Relaxed structures: P2/c ScNbO4(110) on P2/c ZnWO4(110)

1 cell of ScNbO4(110) on 1 of ZnWO4(110), with [001] along [001]; the film is strained by −1.1% and −3.6% in the plane and +2.8% along its normal. The learned potential PET-MAD placed the film on the substrate, for up to three pairs of terminations. DFT then relaxed up to 6 Å on each side of the interface, with the rest of the substrate held and the rest of the film rigid, and the same atoms of each slab alone.

The interface (10 Nb, 80 O, 10 Sc, 10 W and 10 Zn atoms), relaxed in r2SCAN+rVV10:
120
Lattice="4.9083 0 0 -0.0391 7.3543 0 0 0 50.4" pbc="T T F"
O 3.623 1.726 6.698
O 4.231 4.654 6.93
W 3.602 3.131 7.701
Zn 4.062 6.286 7.797
O 1.924 3.531 8.097
O 0.621 0.104 8.21
O 4.44 2.743 9.27
O 2.832 6.388 9.311
W 1.319 0.027 9.837
Zn 1.225 3.642 9.915
O 2.056 1.621 10.098
O 0.33 5.458 10.066
O 4.673 0.314 10.907
O 2.959 4.178 10.966
Zn 3.753 2.11 11.137
W 3.726 5.77 11.194
O 2.172 6.737 11.667
O 0.536 3.071 11.845
O 4.481 5.665 12.808
O 2.838 1.991 12.96
W 1.286 2.974 13.466
Zn 1.266 6.631 13.483
O 0.383 1.063 13.72
O 2.027 4.592 13.687
O 4.642 3.277 14.529
O 2.96 7.103 14.562
W 3.74 1.366 14.783
Zn 3.72 5.064 14.766
O 2.188 2.349 15.289
O 0.505 6.029 15.441
O 4.481 1.265 16.413
O 2.799 4.945 16.565
Zn 1.266 2.23 17.088
W 1.247 5.928 17.071
O 2.027 0.191 17.293
O 0.344 4.017 17.325
O 4.603 6.23 18.134
O 2.96 2.702 18.167
Zn 3.72 0.663 18.372
W 3.701 4.32 18.389
O 2.149 5.303 18.894
O 0.505 1.629 19.047
O 4.441 4.222 20.014
O 2.798 0.547 20.168
W 1.249 1.532 20.673
Zn 1.224 5.192 20.688
O 1.989 3.145 20.895
O 0.302 6.973 20.936
O 4.608 1.831 21.741
O 2.919 5.665 21.761
Zn 3.685 3.611 21.973
W 3.659 7.274 21.996
O 2.152 0.905 22.496
O 0.461 4.586 22.639
O 4.386 7.171 23.635
O 2.781 3.509 23.768
W 1.23 4.436 24.247
Zn 1.232 0.815 24.312
O 1.95 6.09 24.477
O 0.373 2.603 24.55
O 2.883 1.209 25.418
O 4.631 4.827 25.379
Nb 3.698 2.852 25.678
Sc 3.615 6.589 25.678
O 2.148 3.964 26.138
O 0.408 0.288 26.268
O 4.44 2.864 27.396
O 2.713 6.538 27.497
Nb 1.195 0.253 27.951
Sc 1.219 3.933 27.977
O 1.992 1.939 28.208
O 0.261 5.693 28.268
O 4.572 0.58 29.139
O 2.846 4.341 29.187
Sc 3.625 2.349 29.416
Nb 3.637 6.027 29.451
O 2.079 7.087 29.899
O 0.402 3.416 30
O 4.395 5.989 31.155
O 2.725 2.323 31.254
Nb 1.162 3.358 31.709
Sc 1.177 7.046 31.737
O 0.263 1.463 32.02
O 1.941 5.048 31.981
O 2.851 0.106 32.941
O 4.527 3.691 32.9
Nb 3.63 1.796 33.213
Sc 3.575 5.463 33.186
O 2.064 2.829 33.668
O 0.357 6.519 33.768
O 4.364 1.716 34.928
O 2.655 5.404 35.027
Sc 1.146 2.773 35.51
Nb 1.092 6.439 35.482
O 1.91 0.775 35.754
O 0.193 4.544 35.794
O 2.78 3.187 36.714
O 4.457 6.772 36.673
Sc 3.544 1.19 36.959
Nb 3.559 4.878 36.986
O 1.994 5.91 37.441
O 0.326 2.246 37.541
O 4.351 4.835 38.679
O 2.63 1.152 38.803
Nb 1.071 2.2 39.246
Sc 1.129 5.89 39.295
O 1.91 3.855 39.504
O 0.196 0.287 39.592
O 4.419 2.544 40.4
O 2.783 6.319 40.458
Sc 3.576 4.365 40.673
Nb 3.539 0.678 40.751
O 1.904 1.611 41.276
O 0.449 5.207 41.28
O 4.169 0.683 42.479
O 2.985 4.529 42.587
Nb 1.255 4.932 42.961
Sc 1.03 1.279 43.068
O 0.778 3.232 43.668
O 1.281 6.654 43.716

The strained slab of P2/c ScNbO4(110) alone (10 Nb, 40 O and 10 Sc atoms), relaxed in r2SCAN+rVV10:
60
Lattice="4.9083 0 0 -0.0391 7.3543 0 0 0 32" pbc="T T F"
O 3.458 1.599 6.617
O 3.961 5.023 6.672
Sc 3.692 6.975 7.263
Nb 3.491 3.321 7.372
O 1.767 3.723 7.769
O 0.595 0.194 7.875
O 4.283 3.046 9.056
O 2.84 6.651 9.076
Nb 1.226 0.216 9.606
Sc 1.155 3.881 9.676
O 1.949 1.932 9.893
O 0.319 5.702 9.957
O 4.577 0.613 10.763
O 2.817 4.395 10.845
Sc 3.599 2.357 11.054
Nb 3.663 6.046 11.095
O 2.099 7.094 11.542
O 0.372 3.414 11.667
O 4.401 6.003 12.807
O 2.732 2.337 12.906
Nb 1.168 3.371 13.361
Sc 1.183 7.06 13.389
O 1.947 5.062 13.633
O 0.27 1.476 13.673
O 2.857 0.119 14.593
O 4.533 3.704 14.552
Sc 3.581 5.476 14.838
Nb 3.636 1.81 14.866
O 2.071 2.843 15.32
O 0.364 6.533 15.42
O 4.37 1.73 16.58
O 2.661 5.418 16.679
Nb 1.098 6.452 17.134
Sc 1.152 2.787 17.162
O 1.916 0.788 17.406
O 0.199 4.557 17.446
O 4.463 6.785 18.325
O 2.787 3.2 18.366
Sc 3.55 1.203 18.611
Nb 3.566 4.891 18.639
O 2 5.924 19.093
O 0.333 2.26 19.193
O 4.358 4.848 20.331
O 2.636 1.166 20.455
Nb 1.077 2.213 20.898
Sc 1.136 5.903 20.947
O 0.203 0.3 21.244
O 1.916 3.868 21.156
O 4.425 2.558 22.052
O 2.79 6.333 22.11
Sc 3.583 4.378 22.325
Nb 3.546 0.692 22.403
O 1.91 1.625 22.928
O 0.456 5.221 22.932
O 4.175 0.696 24.131
O 2.991 4.542 24.239
Nb 1.261 4.946 24.613
Sc 1.036 1.293 24.72
O 0.784 3.246 25.32
O 1.287 6.667 25.369
